Relaxed structures: Fm-3m SrF2(111) on P63/mmc MnTe(0001)

2 cells of SrF2(111) on 2 of MnTe(0001), with [10-1] along [2-1-10]; the film is strained by +0.7% and +0.7% in the plane and −0.6% along its normal. The learned potential PET-MAD placed the film on the substrate, for up to three pairs of terminations. DFT then relaxed up to 6 Å on each side of the interface, with the rest of the substrate held and the rest of the film rigid, and the same atoms of each slab alone.

The interface (24 F, 14 Mn, 12 Sr and 14 Te atoms), relaxed in r2SCAN+rVV10:
64
Lattice="-2.0563 3.5617 0 -6.169 -3.5617 0 0 0 60.48" pbc="T T F"
Te -4.399 -2.536 7.928
Mn -4.526 -0.231 9.475
Mn -5.954 -3.433 9.925
Te -2.032 -1.171 11.131
Te -6.174 -1.188 11.653
Mn -4.019 0.064 13.07
Mn -0.094 -0.051 13.202
Te -4.113 -2.374 14.875
Te -2.056 1.187 14.875
Mn -4.113 0 16.518
Mn 0 0 16.518
Te -6.169 -1.187 18.16
Te -2.056 -1.187 18.16
Mn -4.113 0 19.803
Mn 0 0 19.803
Te -4.113 -2.374 21.446
Te -2.056 1.187 21.446
Mn -4.113 0 23.089
Mn 0 0 23.089
Te -6.169 -1.187 24.732
Te -2.056 -1.187 24.732
Mn -4.035 0.046 26.362
Mn -0.093 -0.05 26.504
Te -4.096 -2.363 27.875
Te -2.076 1.178 28.361
Mn -4.282 -0.095 29.515
Mn -5.768 -3.325 29.969
Te -5.873 -1.011 31.443
F -5.689 -3.255 34.416
F -3.598 0.328 34.389
Sr -5.671 -0.87 35.184
Sr -1.56 -0.87 35.213
F -3.616 -2.057 36.018
F -1.56 1.505 36.034
F -5.67 -0.867 37.662
F -1.562 -0.87 37.673
Sr -3.618 -2.057 38.494
Sr -1.558 1.507 38.498
F -5.672 -3.243 39.31
F -3.615 0.319 39.31
F -3.619 -2.054 40.986
F -1.562 1.507 40.986
Sr -5.674 -3.242 41.806
Sr -3.617 0.32 41.806
F -5.672 -0.868 42.625
F -1.559 -0.868 42.625
F -5.675 -3.241 44.301
F -3.619 0.32 44.301
Sr -5.674 -0.868 45.12
Sr -1.561 -0.868 45.12
F -3.615 -2.056 45.939
F -1.559 1.506 45.939
F -5.675 -0.867 47.615
F -1.562 -0.867 47.615
Sr -3.616 -2.052 48.437
Sr -1.56 1.509 48.437
F -5.673 -3.243 49.264
F -3.617 0.318 49.264
F -3.618 -2.058 50.908
F -1.562 1.503 50.908
Sr -5.673 -3.245 51.732
Sr -3.616 0.316 51.732
F -5.673 -0.873 52.531
F -1.561 -0.873 52.531

The strained slab of Fm-3m SrF2(111) alone (24 F and 12 Sr atoms), relaxed in r2SCAN+rVV10:
36
Lattice="-2.0563 3.5617 0 -6.169 -3.5617 0 0 0 32" pbc="T T F"
F -5.667 -3.241 6.929
F -3.611 0.32 6.929
Sr -5.669 -0.865 7.729
Sr -1.556 -0.865 7.729
F -3.612 -2.052 8.557
F -1.556 1.509 8.557
F -5.668 -0.865 10.198
F -1.556 -0.865 10.198
Sr -3.614 -2.052 11.028
Sr -1.557 1.51 11.028
F -5.669 -3.238 11.851
F -3.613 0.324 11.851
F -3.616 -2.05 13.527
F -1.56 1.512 13.527
Sr -5.671 -3.237 14.346
Sr -3.615 0.324 14.346
F -5.669 -0.864 15.165
F -1.556 -0.864 15.165
F -5.672 -3.237 16.841
F -3.616 0.325 16.841
Sr -5.671 -0.863 17.661
Sr -1.558 -0.863 17.661
F -3.613 -2.051 18.48
F -1.556 1.511 18.48
F -5.672 -0.862 20.156
F -1.56 -0.862 20.156
Sr -3.613 -2.047 20.978
Sr -1.557 1.514 20.978
F -5.671 -3.238 21.804
F -3.614 0.323 21.804
F -3.616 -2.054 23.448
F -1.559 1.508 23.448
Sr -5.67 -3.241 24.273
Sr -3.614 0.321 24.273
F -5.671 -0.868 25.071
F -1.558 -0.868 25.071
